Relaxed structures from a DFT study of the etch step (*O)SiF3 + HF(g) → *OH + SiF4(g) (HF breaking the last Si-O back bond, with a neighbouring group of the surface as the proton's relay; once the site has reacted with 2 HF) on amorphous SiO2 with 4.1 OH per nm²

They can include metastable forms and reference structures, such as a clean host or a free molecule. Learned potentials proposed many of the starting structures, and made any amorphous part.

A slab (F4H14O59Si29), relaxed in r2SCAN+rVV10 with the first 34 atoms held:
106
Lattice="12.0481 0 0 -0.1842 12.0409 0 0 0 27.5" pbc="T T F"
H 6.495 8.504 6
H 1.397 2.37 6.221
H 5.891 4.253 6.189
H 11.44 11.547 6.235
O 0.269 11.591 6.618
O 0.771 2.226 6.933
O 8.161 3.645 7.092
H 10.633 4.226 7.212
Si 6.606 3.958 7.436
Si 6.571 8.685 7.449
Si 0.771 0.764 7.654
O 7.192 10.182 7.743
H 2.94 4.14 7.884
Si 9.444 3.98 8.027
O 5.941 2.668 8.148
O 7.549 7.546 8.092
O 5.076 8.57 8.086
O 2.237 0.405 8.21
O 6.488 5.182 8.481
O 9.145 0.083 8.704
O 11.695 0.874 8.784
O 9.067 5.368 8.81
O 3.884 10.753 8.875
O 9.703 2.679 8.951
Si 7.654 6.183 8.968
Si 7.948 10.878 9
Si 3.326 0.06 9.347
Si 10.2 1.178 9.301
Si 4.285 9.267 9.312
O 8.806 9.659 9.647
O 2.968 8.441 9.835
O 6.863 11.426 10.101
O 5.329 9.28 10.562
O 2.308 11.819 10.685
Si 2.939 4.263 9.352
O 2.947 5.86 9.505
O 4.48 1.151 9.661
Si 5.345 2.522 9.65
O 4.316 3.709 9.996
O 1.716 3.546 10.175
O 7.341 6.47 10.523
Si 2.86 7.024 10.593
O 6.575 2.671 10.695
O 10.274 1.049 10.907
Si 9.268 9.519 11.195
O 1.446 6.82 11.357
O 10.818 9.899 11.386
O 4.17 7.035 11.564
Si 1.295 3.248 11.729
Si 7.148 11.529 11.708
O 11.729 3.069 11.808
O 9.01 8.037 11.751
O 9.044 3.149 11.909
Si 7.685 7.127 11.949
Si 4.988 8.407 11.918
Si 10.378 2.212 12.035
Si 7.526 2.539 12.002
O 7.784 0.957 12.143
O 8.379 10.55 12.067
Si 2.059 0.27 12.152
O 2.038 1.892 12.252
O 0.365 11.777 12.336
O 6.437 8.018 12.501
O 1.73 4.54 12.623
Si 11.652 10.397 12.666
O 5.953 11.18 12.746
Si 1.229 6.078 12.787
O 4.009 9.235 12.895
O 8.004 6.031 13.073
O 0.602 9.207 13.076
O 6.77 3.057 13.333
O 2.792 11.599 13.282
O 11.754 6.107 13.354
O 10.419 1.487 13.488
O 2.048 7.044 13.827
H 7.243 3.652 13.948
O 10.664 10.843 13.896
Si 3.435 10.279 13.989
Si 1.287 8.405 14.325
H 6.579 1.437 14.41
Si 6.091 11.215 14.394
Si 10.687 0.29 14.515
Si 8.263 6.222 14.671
O 6.714 0.63 14.936
Si 11.291 6.53 14.88
O 9.723 6.896 14.888
O 2.351 9.477 14.914
O 7.147 10.097 14.935
H 8.078 10.342 14.9
O 4.637 10.768 14.941
F 0.826 3.13 15.029
H 0.541 2.229 15.182
O 8.158 4.669 15.153
O 0.005 0.75 15.315
O 0.084 7.894 15.285
H 7.112 8.072 15.284
O 7.15 7.113 15.414
O 9.468 0.157 15.575
H 0.006 4.557 15.669
O 11.556 5.346 15.933
H 0.321 0.222 16.053
H 8.284 4.402 16.065
F 8.288 2.271 16.649
Si 8.828 0.817 16.886
F 7.543 11.945 17.503
F 9.974 0.959 17.955

A slab (F4H14O59Si29), relaxed in r2SCAN+rVV10 with the first 34 atoms held:
106
Lattice="12.0481 0 0 -0.1842 12.0409 0 0 0 27.5" pbc="T T F"
H 6.495 8.504 6
H 1.397 2.37 6.221
H 5.891 4.253 6.189
H 11.44 11.547 6.235
O 0.269 11.591 6.618
O 0.771 2.226 6.933
O 8.161 3.645 7.092
H 10.633 4.226 7.212
Si 6.606 3.958 7.436
Si 6.571 8.685 7.449
Si 0.771 0.764 7.654
O 7.192 10.182 7.743
H 2.94 4.14 7.884
Si 9.444 3.98 8.027
O 5.941 2.668 8.148
O 7.549 7.546 8.092
O 5.076 8.57 8.086
O 2.237 0.405 8.21
O 6.488 5.182 8.481
O 9.145 0.083 8.704
O 11.695 0.874 8.784
O 9.067 5.368 8.81
O 3.884 10.753 8.875
O 9.703 2.679 8.951
Si 7.654 6.183 8.968
Si 7.948 10.878 9
Si 3.326 0.06 9.347
Si 10.2 1.178 9.301
Si 4.285 9.267 9.312
O 8.806 9.659 9.647
O 2.968 8.441 9.835
O 6.863 11.426 10.101
O 5.329 9.28 10.562
O 2.308 11.819 10.685
Si 2.956 4.274 9.35
O 2.982 5.871 9.496
Si 5.345 2.515 9.644
O 4.478 1.15 9.658
O 4.325 3.707 9.999
O 1.727 3.585 10.185
O 7.341 6.472 10.525
Si 2.87 7.024 10.592
O 6.586 2.64 10.671
O 10.286 1.048 10.904
Si 9.244 9.512 11.206
O 1.453 6.796 11.348
O 10.783 9.92 11.408
O 4.166 7.044 11.578
Si 1.293 3.258 11.725
Si 7.139 11.542 11.706
O 11.731 3.084 11.781
O 9.012 8.022 11.756
O 9.054 3.158 11.866
Si 4.999 8.409 11.925
Si 10.385 2.22 12.025
Si 7.548 2.532 11.965
Si 7.69 7.109 11.964
Si 2.049 0.278 12.147
O 7.832 0.955 12.135
O 8.319 10.511 12.079
O 2.04 1.903 12.243
O 0.354 11.795 12.317
O 6.441 8.003 12.515
O 1.702 4.532 12.668
Si 11.626 10.431 12.678
O 5.908 11.28 12.731
Si 1.218 6.084 12.787
O 4.034 9.251 12.907
O 8.011 5.991 13.061
O 0.583 9.235 13.076
O 6.779 3.092 13.273
O 2.781 11.604 13.273
O 11.743 6.137 13.351
O 10.43 1.523 13.482
O 2.032 7.059 13.824
H 7.369 3.574 13.9
O 10.658 10.897 13.909
Si 3.436 10.296 13.986
H 6.443 1.657 14.308
Si 1.278 8.432 14.312
Si 6.01 11.425 14.37
Si 10.753 0.358 14.536
Si 8.351 5.945 14.649
O 6.502 0.871 14.886
O 8.559 4.333 14.859
Si 11.299 6.547 14.886
O 9.714 6.791 14.925
O 2.356 9.484 14.908
O 4.623 10.822 14.94
H 8.078 10.795 14.946
O 7.181 10.433 14.954
O 0.056 0.804 15.307
O 0.078 7.917 15.282
O 9.491 0.246 15.579
O 7.155 6.45 15.575
H 8.613 3.982 15.753
O 11.608 5.357 15.939
H 0.403 0.259 16.015
H 7.157 7.302 16.049
H 7.063 9.439 16.123
H 0.465 5.145 16.174
F 8.509 2.341 16.836
F 7.077 8.774 16.82
Si 8.967 0.842 16.968
F 7.597 12.029 17.509
F 10.124 0.817 18.025

A slab (F4H14O59Si29), relaxed in r2SCAN+rVV10 with the first 34 atoms held:
106
Lattice="12.0481 0 0 -0.1842 12.0409 0 0 0 27.5" pbc="T T F"
H 6.495 8.504 6
H 1.397 2.37 6.221
H 5.891 4.253 6.189
H 11.44 11.547 6.235
O 0.269 11.591 6.618
O 0.771 2.226 6.933
O 8.161 3.645 7.092
H 10.633 4.226 7.212
Si 6.606 3.958 7.436
Si 6.571 8.685 7.449
Si 0.771 0.764 7.654
O 7.192 10.182 7.743
H 2.94 4.14 7.884
Si 9.444 3.98 8.027
O 5.941 2.668 8.148
O 7.549 7.546 8.092
O 5.076 8.57 8.086
O 2.237 0.405 8.21
O 6.488 5.182 8.481
O 9.145 0.083 8.704
O 11.695 0.874 8.784
O 9.067 5.368 8.81
O 3.884 10.753 8.875
O 9.703 2.679 8.951
Si 7.654 6.183 8.968
Si 7.948 10.878 9
Si 3.326 0.06 9.347
Si 10.2 1.178 9.301
Si 4.285 9.267 9.312
O 8.806 9.659 9.647
O 2.968 8.441 9.835
O 6.863 11.426 10.101
O 5.329 9.28 10.562
O 2.308 11.819 10.685
Si 2.957 4.269 9.351
O 2.982 5.867 9.494
Si 5.347 2.513 9.642
O 4.48 1.149 9.659
O 4.327 3.704 10.002
O 1.727 3.577 10.183
O 7.34 6.468 10.526
Si 2.871 7.022 10.588
O 6.602 2.639 10.651
O 10.272 1.049 10.906
Si 9.246 9.515 11.204
O 1.455 6.793 11.343
O 10.787 9.914 11.406
O 4.17 7.039 11.572
Si 1.293 3.25 11.724
Si 7.137 11.537 11.712
O 11.73 3.075 11.782
O 9.011 8.025 11.753
O 9.052 3.156 11.891
Si 4.995 8.408 11.922
Si 10.384 2.212 12.034
Si 7.543 2.536 11.961
Si 7.689 7.116 11.958
Si 2.047 0.272 12.148
O 8.326 10.517 12.074
O 7.806 0.958 12.154
O 2.041 1.897 12.243
O 0.352 11.786 12.301
O 6.44 8.006 12.514
O 1.705 4.526 12.662
Si 11.624 10.426 12.679
O 5.914 11.26 12.745
Si 1.217 6.076 12.779
O 4.022 9.241 12.901
O 8.015 6.009 13.071
O 0.577 9.226 13.078
O 6.726 3.101 13.239
O 11.739 6.123 13.337
O 2.775 11.595 13.276
O 10.425 1.514 13.489
O 2.028 7.048 13.821
H 7.239 3.631 13.898
O 10.668 10.902 13.913
Si 3.428 10.283 13.985
H 6.286 1.685 14.146
Si 1.269 8.419 14.312
Si 6 11.427 14.386
Si 10.824 0.367 14.539
Si 8.278 6.047 14.674
O 6.295 0.959 14.812
Si 11.318 6.502 14.886
O 2.347 9.471 14.907
O 4.619 10.794 14.94
O 8.174 4.464 15.024
O 9.731 6.707 14.957
O 7.207 10.585 15.049
O 0.199 0.798 15.188
H 8.048 11.036 15.194
O 0.073 7.889 15.279
O 7.159 6.869 15.493
H 7.193 7.83 15.512
O 9.668 0.31 15.704
H 0.588 0.246 15.871
H 7.067 1.68 15.943
H 8.138 4.053 15.896
O 11.676 5.309 15.915
H 0.531 5.167 16.201
F 7.597 2.218 16.546
Si 9.775 0.597 17.288
F 10.051 2.093 17.639
F 10.833 11.832 17.833
F 8.511 0.043 18.013

A slab (F4H14O59Si29), relaxed in r2SCAN+rVV10 with the first 34 atoms held:
106
Lattice="12.0481 0 0 -0.1842 12.0409 0 0 0 27.5" pbc="T T F"
H 6.495 8.504 6
H 1.397 2.37 6.221
H 5.891 4.253 6.189
H 11.44 11.547 6.235
O 0.269 11.591 6.618
O 0.771 2.226 6.933
O 8.161 3.645 7.092
H 10.633 4.226 7.212
Si 6.606 3.958 7.436
Si 6.571 8.685 7.449
Si 0.771 0.764 7.654
O 7.192 10.182 7.743
H 2.94 4.14 7.884
Si 9.444 3.98 8.027
O 5.941 2.668 8.148
O 7.549 7.546 8.092
O 5.076 8.57 8.086
O 2.237 0.405 8.21
O 6.488 5.182 8.481
O 9.145 0.083 8.704
O 11.695 0.874 8.784
O 9.067 5.368 8.81
O 3.884 10.753 8.875
O 9.703 2.679 8.951
Si 7.654 6.183 8.968
Si 7.948 10.878 9
Si 3.326 0.06 9.347
Si 10.2 1.178 9.301
Si 4.285 9.267 9.312
O 8.806 9.659 9.647
O 2.968 8.441 9.835
O 6.863 11.426 10.101
O 5.329 9.28 10.562
O 2.308 11.819 10.685
Si 2.958 4.271 9.35
O 2.987 5.869 9.498
Si 5.349 2.512 9.644
O 4.477 1.148 9.656
O 4.325 3.702 10
O 1.722 3.586 10.176
O 7.346 6.464 10.53
O 6.607 2.634 10.64
Si 2.866 7.022 10.592
O 10.262 1.045 10.905
Si 9.262 9.528 11.199
O 1.455 6.793 11.352
O 10.812 9.884 11.405
O 4.166 7.048 11.579
Si 1.281 3.261 11.715
Si 7.151 11.557 11.716
O 11.717 3.088 11.761
O 8.996 8.049 11.766
O 9.039 3.15 11.901
Si 4.982 8.417 11.919
Si 10.373 2.223 12.018
Si 7.503 2.568 11.99
Si 7.701 7.104 11.958
Si 2.039 0.282 12.14
O 8.39 10.577 12.058
O 7.753 0.984 12.188
O 2.02 1.903 12.233
O 0.345 11.784 12.287
O 6.441 8.008 12.511
O 1.694 4.528 12.661
Si 11.647 10.41 12.673
Si 1.223 6.08 12.797
O 5.977 11.145 12.757
O 4.041 9.253 12.926
O 8.021 6.031 13.099
O 0.609 9.226 13.08
O 6.686 3.267 13.172
O 2.752 11.604 13.278
O 11.745 6.14 13.354
O 10.452 1.522 13.476
O 2.049 7.058 13.821
H 7.199 3.662 13.898
H 6.954 9.033 13.93
O 10.71 10.897 13.927
Si 3.431 10.315 13.995
Si 1.294 8.421 14.324
Si 6.139 10.993 14.398
Si 10.908 0.375 14.497
Si 8.286 6.093 14.705
O 7.002 9.639 14.689
Si 11.32 6.536 14.899
O 9.734 6.789 14.938
O 2.357 9.493 14.919
O 4.615 10.86 14.938
O 0.286 0.824 15.132
O 6.999 0.203 15.152
H 7.963 0.2 15.213
O 8.255 4.527 15.151
O 0.094 7.906 15.291
O 7.157 6.893 15.525
H 0.836 0.189 15.595
H 7.171 7.857 15.59
O 9.802 0.422 15.728
O 11.779 5.398 15.949
H 7.865 4.289 16.007
H 11.255 4.599 16.044
F 10.26 2.732 16.897
Si 9.887 1.222 17.11
F 6.972 3.422 17.316
H 7.132 2.513 17.433
F 8.462 1.189 17.78
F 10.91 0.591 18.105

A slab (H14O59Si28), relaxed in r2SCAN+rVV10 with the first 34 atoms held:
101
Lattice="12.0481 0 0 -0.1842 12.0409 0 0 0 27.5" pbc="T T F"
H 6.495 8.504 6
H 1.397 2.37 6.221
H 5.891 4.253 6.189
H 11.44 11.547 6.235
O 0.269 11.591 6.618
O 0.771 2.226 6.933
O 8.161 3.645 7.092
H 10.633 4.226 7.212
Si 6.606 3.958 7.436
Si 6.571 8.685 7.449
Si 0.771 0.764 7.654
O 7.192 10.182 7.743
H 2.94 4.14 7.884
Si 9.444 3.98 8.027
O 5.941 2.668 8.148
O 7.549 7.546 8.092
O 5.076 8.57 8.086
O 2.237 0.405 8.21
O 6.488 5.182 8.481
O 9.145 0.083 8.704
O 11.695 0.874 8.784
O 9.067 5.368 8.81
O 3.884 10.753 8.875
O 9.703 2.679 8.951
Si 7.654 6.183 8.968
Si 7.948 10.878 9
Si 3.326 0.06 9.347
Si 10.2 1.178 9.301
Si 4.285 9.267 9.312
O 8.806 9.659 9.647
O 2.968 8.441 9.835
O 6.863 11.426 10.101
O 5.329 9.28 10.562
O 2.308 11.819 10.685
Si 2.94 4.271 9.352
O 2.979 5.869 9.495
Si 5.343 2.52 9.647
O 4.484 1.148 9.66
O 4.308 3.7 9.999
O 1.705 3.588 10.186
O 7.351 6.465 10.529
Si 2.869 7.023 10.592
O 6.578 2.681 10.682
O 10.258 1.041 10.905
Si 9.282 9.528 11.194
O 1.455 6.79 11.347
O 10.832 9.9 11.378
O 4.17 7.043 11.575
Si 1.279 3.251 11.729
Si 7.154 11.525 11.709
O 11.718 3.053 11.81
O 9.016 8.045 11.753
O 9.04 3.145 11.909
Si 7.694 7.135 11.95
Si 4.991 8.415 11.922
Si 10.368 2.188 12.049
Si 7.522 2.544 11.99
Si 2.052 0.28 12.148
O 8.394 10.563 12.057
O 7.754 0.963 12.151
O 2.046 1.905 12.238
O 0.359 11.797 12.317
O 6.442 8.022 12.5
O 1.683 4.526 12.67
Si 11.65 10.419 12.668
Si 1.215 6.082 12.789
O 5.971 11.156 12.757
O 4.021 9.247 12.904
O 8.009 6.047 13.092
O 0.625 9.232 13.056
O 6.751 3.072 13.315
O 11.73 6.145 13.333
O 2.792 11.612 13.274
O 10.386 1.475 13.494
O 2.035 7.054 13.822
H 7.183 3.715 13.904
O 10.669 10.837 13.889
Si 3.437 10.3 13.986
Si 1.293 8.432 14.308
H 6.533 1.461 14.374
Si 6.098 11.226 14.4
Si 10.612 0.273 14.555
Si 8.231 6.28 14.688
O 6.726 0.669 14.907
Si 11.316 6.563 14.873
O 9.734 6.827 14.929
O 2.364 9.486 14.913
O 4.634 10.805 14.939
O 7.176 10.166 14.995
H 8.047 10.551 15.197
H 8.49 0.584 15.345
O 8.015 4.761 15.268
O 0.083 7.93 15.273
H 7.179 8.218 15.255
O 11.92 0.727 15.405
O 7.172 7.256 15.395
O 9.309 0.08 15.501
H 11.503 4.522 15.8
O 11.786 5.429 15.929
H 0.168 0.164 16.122
H 7.723 4.676 16.178

A slab (H14O59Si28), relaxed in r2SCAN+rVV10 with the first 34 atoms held:
101
Lattice="12.0481 0 0 -0.1842 12.0409 0 0 0 27.5" pbc="T T F"
H 6.495 8.504 6
H 1.397 2.37 6.221
H 5.891 4.253 6.189
H 11.44 11.547 6.235
O 0.269 11.591 6.618
O 0.771 2.226 6.933
O 8.161 3.645 7.092
H 10.633 4.226 7.212
Si 6.606 3.958 7.436
Si 6.571 8.685 7.449
Si 0.771 0.764 7.654
O 7.192 10.182 7.743
H 2.94 4.14 7.884
Si 9.444 3.98 8.027
O 5.941 2.668 8.148
O 7.549 7.546 8.092
O 5.076 8.57 8.086
O 2.237 0.405 8.21
O 6.488 5.182 8.481
O 9.145 0.083 8.704
O 11.695 0.874 8.784
O 9.067 5.368 8.81
O 3.884 10.753 8.875
O 9.703 2.679 8.951
Si 7.654 6.183 8.968
Si 7.948 10.878 9
Si 3.326 0.06 9.347
Si 10.2 1.178 9.301
Si 4.285 9.267 9.312
O 8.806 9.659 9.647
O 2.968 8.441 9.835
O 6.863 11.426 10.101
O 5.329 9.28 10.562
O 2.308 11.819 10.685
Si 2.938 4.269 9.353
O 2.97 5.866 9.501
Si 5.342 2.52 9.646
O 4.483 1.148 9.66
O 4.307 3.701 9.998
O 1.704 3.584 10.188
O 7.353 6.466 10.529
Si 2.869 7.024 10.593
O 6.578 2.681 10.68
O 10.257 1.042 10.904
Si 9.286 9.528 11.192
O 1.455 6.797 11.354
O 10.836 9.896 11.374
O 4.17 7.043 11.575
Si 1.275 3.247 11.73
Si 7.156 11.524 11.708
O 11.715 3.05 11.811
O 9.019 8.045 11.754
O 9.036 3.145 11.91
Si 4.993 8.415 11.922
Si 7.519 2.544 11.99
Si 7.697 7.135 11.95
O 7.751 0.962 12.15
Si 10.363 2.186 12.052
O 8.399 10.564 12.055
Si 2.054 0.276 12.15
O 2.043 1.903 12.245
O 0.362 11.793 12.317
O 6.444 8.019 12.501
O 1.679 4.527 12.671
Si 11.649 10.417 12.668
Si 1.21 6.082 12.789
O 5.977 11.148 12.758
O 4.023 9.245 12.904
O 8.017 6.047 13.091
O 0.621 9.227 13.058
O 6.738 3.067 13.31
O 11.728 6.148 13.343
O 2.798 11.61 13.273
O 10.378 1.468 13.493
O 2.029 7.043 13.836
H 7.168 3.698 13.917
O 10.658 10.835 13.878
Si 3.441 10.299 13.988
Si 1.292 8.436 14.31
H 6.531 1.462 14.361
Si 6.104 11.227 14.401
Si 10.619 0.261 14.557
Si 8.226 6.257 14.691
O 6.726 0.674 14.899
Si 11.319 6.552 14.885
O 2.374 9.475 14.912
O 4.641 10.801 14.939
O 9.737 6.768 14.967
O 7.188 10.175 15.002
O 7.962 4.738 15.24
H 8.052 10.567 15.224
H 8.494 0.603 15.311
O 0.087 7.925 15.28
H 7.206 8.217 15.251
O 11.973 0.535 15.408
O 7.184 7.256 15.392
O 9.321 0.13 15.52
H -0.014 1.352 15.906
O 11.711 5.363 15.921
H 7.814 4.613 16.18
H 0.525 5.41 16.336

A slab (H14O59Si28), relaxed in r2SCAN+rVV10 with the first 34 atoms held:
101
Lattice="12.0481 0 0 -0.1842 12.0409 0 0 0 27.5" pbc="T T F"
H 6.495 8.504 6
H 1.397 2.37 6.221
H 5.891 4.253 6.189
H 11.44 11.547 6.235
O 0.269 11.591 6.618
O 0.771 2.226 6.933
O 8.161 3.645 7.092
H 10.633 4.226 7.212
Si 6.606 3.958 7.436
Si 6.571 8.685 7.449
Si 0.771 0.764 7.654
O 7.192 10.182 7.743
H 2.94 4.14 7.884
Si 9.444 3.98 8.027
O 5.941 2.668 8.148
O 7.549 7.546 8.092
O 5.076 8.57 8.086
O 2.237 0.405 8.21
O 6.488 5.182 8.481
O 9.145 0.083 8.704
O 11.695 0.874 8.784
O 9.067 5.368 8.81
O 3.884 10.753 8.875
O 9.703 2.679 8.951
Si 7.654 6.183 8.968
Si 7.948 10.878 9
Si 3.326 0.06 9.347
Si 10.2 1.178 9.301
Si 4.285 9.267 9.312
O 8.806 9.659 9.647
O 2.968 8.441 9.835
O 6.863 11.426 10.101
O 5.329 9.28 10.562
O 2.308 11.819 10.685
Si 2.941 4.271 9.351
O 2.979 5.868 9.495
Si 5.343 2.52 9.647
O 4.484 1.148 9.66
O 4.309 3.7 9.999
O 1.706 3.588 10.186
O 7.351 6.465 10.529
Si 2.869 7.023 10.591
O 6.579 2.68 10.681
O 10.259 1.041 10.905
Si 9.283 9.528 11.194
O 1.455 6.789 11.346
O 10.831 9.902 11.379
O 4.17 7.042 11.574
Si 1.279 3.25 11.728
Si 7.153 11.525 11.709
O 11.718 3.053 11.809
O 9.017 8.045 11.753
O 9.04 3.146 11.909
Si 7.695 7.135 11.95
Si 4.991 8.414 11.922
Si 10.368 2.189 12.048
Si 7.522 2.544 11.99
Si 2.053 0.279 12.148
O 8.393 10.562 12.057
O 7.754 0.963 12.151
O 2.047 1.904 12.238
O 0.36 11.797 12.319
O 6.442 8.021 12.5
O 1.684 4.526 12.669
Si 11.649 10.42 12.67
Si 1.216 6.081 12.788
O 5.97 11.157 12.757
O 4.02 9.245 12.904
O 8.012 6.048 13.092
O 0.621 9.231 13.059
O 6.75 3.072 13.314
O 11.73 6.143 13.333
O 2.794 11.611 13.274
O 10.386 1.476 13.493
O 2.035 7.054 13.821
H 7.182 3.713 13.906
O 10.667 10.841 13.89
Si 3.437 10.298 13.986
Si 1.291 8.431 14.31
H 6.53 1.461 14.372
Si 6.097 11.227 14.4
Si 10.609 0.276 14.556
Si 8.231 6.275 14.689
O 6.722 0.671 14.907
Si 11.32 6.557 14.875
O 9.736 6.814 14.935
O 2.363 9.484 14.913
O 4.634 10.802 14.939
O 7.176 10.167 14.995
H 8.048 10.554 15.195
H 8.488 0.587 15.348
O 8.008 4.755 15.264
O 0.082 7.926 15.274
H 7.181 8.214 15.256
O 11.915 0.732 15.409
O 7.175 7.253 15.397
O 9.307 0.082 15.503
H 11.517 4.514 15.796
O 11.797 5.422 15.926
H 0.132 0.194 16.158
H 7.712 4.67 16.173

A slab (H14O59Si28), relaxed in r2SCAN+rVV10 with the first 34 atoms held:
101
Lattice="12.0481 0 0 -0.1842 12.0409 0 0 0 27.5" pbc="T T F"
H 6.495 8.504 6
H 1.397 2.37 6.221
H 5.891 4.253 6.189
H 11.44 11.547 6.235
O 0.269 11.591 6.618
O 0.771 2.226 6.933
O 8.161 3.645 7.092
H 10.633 4.226 7.212
Si 6.606 3.958 7.436
Si 6.571 8.685 7.449
Si 0.771 0.764 7.654
O 7.192 10.182 7.743
H 2.94 4.14 7.884
Si 9.444 3.98 8.027
O 5.941 2.668 8.148
O 7.549 7.546 8.092
O 5.076 8.57 8.086
O 2.237 0.405 8.21
O 6.488 5.182 8.481
O 9.145 0.083 8.704
O 11.695 0.874 8.784
O 9.067 5.368 8.81
O 3.884 10.753 8.875
O 9.703 2.679 8.951
Si 7.654 6.183 8.968
Si 7.948 10.878 9
Si 3.326 0.06 9.347
Si 10.2 1.178 9.301
Si 4.285 9.267 9.312
O 8.806 9.659 9.647
O 2.968 8.441 9.835
O 6.863 11.426 10.101
O 5.329 9.28 10.562
O 2.308 11.819 10.685
Si 2.941 4.27 9.352
O 2.976 5.867 9.497
Si 5.344 2.519 9.648
O 4.484 1.148 9.66
O 4.309 3.7 9.999
O 1.706 3.588 10.19
O 7.348 6.466 10.528
Si 2.871 7.023 10.591
O 6.578 2.68 10.686
O 10.259 1.04 10.904
Si 9.283 9.524 11.193
O 1.456 6.791 11.349
O 10.835 9.891 11.373
O 4.17 7.043 11.575
Si 1.276 3.247 11.731
Si 7.155 11.523 11.709
O 11.717 3.05 11.81
O 9.017 8.042 11.751
O 9.041 3.14 11.915
Si 7.692 7.135 11.95
Si 4.992 8.415 11.922
Si 7.523 2.542 11.994
Si 2.052 0.276 12.149
Si 10.368 2.183 12.054
O 8.397 10.561 12.056
O 7.754 0.96 12.151
O 2.044 1.902 12.242
O 0.361 11.788 12.316
O 6.442 8.024 12.5
O 1.681 4.524 12.676
Si 11.653 10.409 12.663
Si 1.215 6.082 12.787
O 5.973 11.151 12.758
O 4.018 9.245 12.902
O 0.631 9.22 13.047
O 8.004 6.046 13.09
O 6.751 3.066 13.32
O 11.737 6.145 13.348
O 2.794 11.611 13.275
O 10.393 1.458 13.491
O 2.04 7.042 13.83
H 7.195 3.691 13.921
O 10.671 10.82 13.885
Si 3.439 10.299 13.985
Si 1.296 8.428 14.304
H 6.538 1.458 14.374
Si 6.102 11.224 14.402
Si 10.624 0.258 14.553
Si 8.231 6.275 14.686
O 6.729 0.666 14.908
Si 11.29 6.57 14.875
O 9.719 6.873 14.929
O 2.365 9.483 14.911
O 4.636 10.802 14.939
O 7.177 10.161 14.998
O 8.044 4.746 15.234
H 8.05 10.545 15.196
O 0.092 7.924 15.273
H 7.172 8.2 15.258
H 8.512 0.581 15.355
O 11.943 0.693 15.395
O 7.156 7.238 15.39
O 9.323 0.065 15.503
O 11.552 5.371 15.931
H 0.372 4.971 16
H 0.186 0.118 16.105
H 8.072 4.584 16.178

A slab (H14O59Si28), relaxed in r2SCAN+rVV10 with the first 34 atoms held:
101
Lattice="12.0481 0 0 -0.1842 12.0409 0 0 0 27.5" pbc="T T F"
H 6.495 8.504 6
H 1.397 2.37 6.221
H 5.891 4.253 6.189
H 11.44 11.547 6.236
O 0.269 11.59 6.618
O 0.771 2.226 6.933
O 8.161 3.645 7.092
H 10.634 4.226 7.212
Si 6.606 3.958 7.436
Si 6.571 8.685 7.449
Si 0.771 0.764 7.654
O 7.192 10.182 7.744
H 2.94 4.14 7.884
Si 9.444 3.98 8.027
O 5.941 2.668 8.148
O 7.549 7.546 8.092
O 5.076 8.57 8.086
O 2.237 0.405 8.21
O 6.488 5.182 8.481
O 9.145 0.083 8.704
O 11.695 0.874 8.784
O 9.067 5.368 8.81
O 3.884 10.753 8.875
O 9.703 2.679 8.951
Si 7.654 6.183 8.968
Si 7.948 10.878 9
Si 3.326 0.06 9.346
Si 10.2 1.178 9.301
Si 4.285 9.267 9.312
O 8.806 9.659 9.647
O 2.968 8.441 9.835
O 6.863 11.426 10.101
O 5.329 9.28 10.562
O 2.308 11.819 10.685
Si 2.94 4.269 9.353
O 2.974 5.867 9.498
Si 5.344 2.52 9.648
O 4.483 1.148 9.66
O 4.309 3.701 9.999
O 1.707 3.587 10.191
O 7.348 6.468 10.527
Si 2.87 7.023 10.592
O 6.578 2.68 10.686
O 10.26 1.04 10.904
Si 9.284 9.525 11.192
O 1.457 6.794 11.353
O 10.836 9.891 11.373
O 4.171 7.042 11.574
Si 1.277 3.247 11.732
Si 7.156 11.522 11.709
O 11.718 3.05 11.811
O 9.016 8.042 11.752
O 9.042 3.139 11.916
Si 7.692 7.135 11.949
Si 4.992 8.415 11.922
Si 7.523 2.542 11.994
Si 2.053 0.276 12.149
Si 10.369 2.183 12.054
O 8.398 10.561 12.056
O 7.754 0.959 12.151
O 2.044 1.902 12.242
O 0.363 11.787 12.318
O 6.442 8.024 12.501
O 1.683 4.525 12.674
Si 11.653 10.408 12.664
Si 1.218 6.082 12.79
O 5.974 11.15 12.758
O 4.018 9.244 12.902
O 0.629 9.219 13.049
O 8.004 6.045 13.088
O 6.75 3.069 13.318
O 2.797 11.612 13.274
O 11.74 6.146 13.353
O 10.394 1.456 13.491
O 2.042 7.042 13.833
H 7.202 3.684 13.924
O 10.67 10.82 13.884
Si 3.442 10.3 13.985
Si 1.299 8.43 14.305
H 6.534 1.456 14.375
Si 6.104 11.222 14.402
Si 10.625 0.258 14.554
Si 8.236 6.265 14.684
O 6.729 0.665 14.909
Si 11.295 6.572 14.88
O 9.723 6.865 14.928
O 2.368 9.484 14.911
O 4.639 10.8 14.939
O 7.179 10.161 14.998
O 8.06 4.733 15.224
H 8.053 10.545 15.196
O 0.098 7.925 15.278
H 7.173 8.183 15.262
H 8.515 0.583 15.36
O 11.945 0.691 15.396
O 7.161 7.221 15.396
O 9.326 0.065 15.506
O 11.561 5.378 15.941
H 0.155 0.145 16.14
H 0.407 5.081 16.112
H 8.148 4.553 16.162
